Relaxed structures from a DFT study of CH2NHC adsorbed on Si-terminated CoSi2(111)

They can include metastable forms and reference structures, such as a clean host or a free molecule. Learned potentials proposed many of the starting structures, and made any amorphous part.

A slab (C2Co36H3NSi72), relaxed in rev-vdW-DF2 with the first 54 atoms held:
114
Lattice="11.3475 0 0 -5.6737 9.8272 0 0 0 27.5" pbc="T T F"
Si 0 2.184 6
Si 3.783 2.184 6
Si 7.565 2.184 6
Si -1.891 5.46 6
Si 1.891 5.46 6
Si 5.674 5.46 6
Si -3.782 8.735 6
Si 0 8.735 6
Si 3.783 8.735 6
Co 1.891 1.092 6.772
Co 5.674 1.092 6.772
Co 9.456 1.092 6.772
Co 0 4.368 6.772
Co 3.783 4.368 6.772
Co 7.565 4.368 6.772
Co -1.891 7.643 6.772
Co 1.891 7.643 6.772
Co 5.674 7.643 6.772
Si 0 0 7.544
Si 3.783 0 7.544
Si 7.565 0 7.544
Si -1.891 3.276 7.544
Si 1.891 3.276 7.544
Si 5.674 3.276 7.544
Si -3.783 6.552 7.544
Si 0 6.552 7.544
Si 3.783 6.552 7.544
Si 1.891 1.092 9.088
Si 5.674 1.092 9.088
Si 9.456 1.092 9.088
Si 0 4.368 9.088
Si 3.783 4.368 9.088
Si 7.565 4.368 9.088
Si -1.891 7.643 9.088
Si 1.891 7.643 9.088
Si 5.674 7.643 9.088
Co 0 0 9.861
Co 3.783 0 9.861
Co 7.565 0 9.861
Co -1.891 3.276 9.861
Co 1.891 3.276 9.861
Co 5.674 3.276 9.861
Co -3.783 6.552 9.861
Co 0 6.552 9.861
Co 3.783 6.552 9.861
Si 0 2.184 10.633
Si 3.783 2.184 10.633
Si 7.565 2.184 10.633
Si -1.891 5.46 10.633
Si 1.891 5.46 10.633
Si 5.674 5.46 10.633
Si -3.782 8.735 10.633
Si 0 8.735 10.633
Si 3.783 8.735 10.633
Si 5.709 3.246 12.191
Si -1.865 3.257 12.181
Si 1.914 3.254 12.194
Si -3.762 6.531 12.189
Si 0.028 6.532 12.19
Si 3.808 6.537 12.193
Si -5.653 9.815 12.182
Si -1.866 9.808 12.19
Si 1.925 9.814 12.197
Co 3.812 2.164 12.933
Co -1.871 5.445 12.938
Co 1.917 5.445 12.94
Co 5.693 5.43 12.923
Co -3.764 8.72 12.942
Co 0.023 8.718 12.939
Co 3.809 8.72 12.949
Co 0.017 2.172 12.955
Co 7.598 2.17 12.952
Si 1.907 1.079 13.687
Si 5.702 1.081 13.712
Si 9.48 1.077 13.735
Si 3.801 4.349 13.709
Si 0.016 4.358 13.702
Si 7.585 4.355 13.709
Si -1.873 7.637 13.699
Si 1.916 7.634 13.716
Si 5.694 7.622 13.687
Si 3.804 2.16 15.246
Si 5.694 5.415 15.231
Si -1.878 5.489 15.23
Si 0.022 8.72 15.249
Si 0.002 2.17 15.272
Si 7.614 2.176 15.271
Si 1.907 5.441 15.255
Si -3.767 8.711 15.264
Si 3.82 8.736 15.28
Co 1.897 1.073 15.972
Co 5.704 1.086 16.016
Co 3.795 4.341 16.017
Co -0.004 4.37 16
Co 7.588 4.351 16.019
Co -1.87 7.643 16.011
Co 1.923 7.627 16.023
Co 5.69 7.587 15.968
Co 9.485 1.062 16.114
Si 3.797 0.007 16.672
Si 1.893 3.255 16.652
Si 5.683 3.266 16.684
Si -3.773 6.539 16.661
Si 3.805 6.521 16.67
Si 0.018 6.551 16.676
Si 1.868 9.787 16.673
Si -1.906 3.417 16.831
Si 5.731 9.718 16.773
C 9.811 1.861 17.75
C 11.143 0.114 18.693
N 10.511 1.438 18.777
H 4.784 9.158 19.059
H 0.723 0.098 19.283
H -0.57 2.076 19.532

A slab (C2Co36H3NSi72), relaxed in rev-vdW-DF2 with the first 54 atoms held:
114
Lattice="11.3475 0 0 -5.6737 9.8272 0 0 0 27.5" pbc="T T F"
Si 0 2.184 6
Si 3.783 2.184 6
Si 7.565 2.184 6
Si -1.891 5.46 6
Si 1.891 5.46 6
Si 5.674 5.46 6
Si -3.782 8.735 6
Si 0 8.735 6
Si 3.783 8.735 6
Co 1.891 1.092 6.772
Co 5.674 1.092 6.772
Co 9.456 1.092 6.772
Co 0 4.368 6.772
Co 3.783 4.368 6.772
Co 7.565 4.368 6.772
Co -1.891 7.643 6.772
Co 1.891 7.643 6.772
Co 5.674 7.643 6.772
Si 0 0 7.544
Si 3.783 0 7.544
Si 7.565 0 7.544
Si -1.891 3.276 7.544
Si 1.891 3.276 7.544
Si 5.674 3.276 7.544
Si -3.783 6.552 7.544
Si 0 6.552 7.544
Si 3.783 6.552 7.544
Si 1.891 1.092 9.088
Si 5.674 1.092 9.088
Si 9.456 1.092 9.088
Si 0 4.368 9.088
Si 3.783 4.368 9.088
Si 7.565 4.368 9.088
Si -1.891 7.643 9.088
Si 1.891 7.643 9.088
Si 5.674 7.643 9.088
Co 0 0 9.861
Co 3.783 0 9.861
Co 7.565 0 9.861
Co -1.891 3.276 9.861
Co 1.891 3.276 9.861
Co 5.674 3.276 9.861
Co -3.783 6.552 9.861
Co 0 6.552 9.861
Co 3.783 6.552 9.861
Si 0 2.184 10.633
Si 3.783 2.184 10.633
Si 7.565 2.184 10.633
Si -1.891 5.46 10.633
Si 1.891 5.46 10.633
Si 5.674 5.46 10.633
Si -3.782 8.735 10.633
Si 0 8.735 10.633
Si 3.783 8.735 10.633
Si 7.591 0.001 12.194
Si -1.86 3.259 12.175
Si 1.911 3.26 12.185
Si 5.71 3.271 12.182
Si -3.757 6.519 12.189
Si 0.009 6.532 12.195
Si 3.761 6.555 12.199
Si -5.653 9.813 12.178
Si -1.864 9.807 12.179
Co 3.829 2.175 12.91
Co 7.598 2.189 12.945
Co 5.665 5.461 12.906
Co -3.757 8.701 12.925
Co 0.02 8.722 12.938
Co 0.022 2.172 12.958
Co -1.867 5.424 12.971
Co 1.868 5.432 12.984
Co 3.797 8.751 12.977
Si 1.939 1.064 13.635
Si 5.704 1.079 13.701
Si 3.784 4.356 13.693
Si 7.548 4.379 13.703
Si -1.867 7.624 13.707
Si 1.902 7.637 13.718
Si 5.684 7.645 13.69
Si 9.471 1.11 13.756
Si -0.013 4.331 13.797
Si 0.122 2.089 15.232
Si 3.839 2.174 15.203
Si 7.567 2.216 15.238
Si 5.6 5.502 15.197
Si -3.744 8.698 15.237
Si -1.895 5.422 15.272
Si 1.807 5.406 15.312
Si 0.013 8.727 15.256
Si 3.792 8.833 15.317
Co 1.989 1.039 15.902
Co 5.719 1.096 16.011
Co 3.755 4.379 15.997
Co 7.42 4.449 16.002
Co -1.86 7.592 16.016
Co 1.9 7.63 16.014
Co 5.651 7.662 15.986
Co 9.517 1.257 16.111
Co -0.09 4.173 16.213
Si 1.982 3.193 16.643
Si 7.591 0.011 16.662
Si 5.604 3.273 16.665
Si 0.01 6.502 16.703
Si -3.817 6.61 16.656
Si 3.786 6.554 16.671
Si -5.573 9.776 16.746
Si -1.845 9.802 16.671
Si 9.074 3.499 16.887
C -0.807 2.515 17.306
N -0.219 2.018 18.437
C -0.081 0.578 18.576
H 0.473 2.6 18.911
H 10.348 0.132 18.999
H 0.777 0.339 19.223
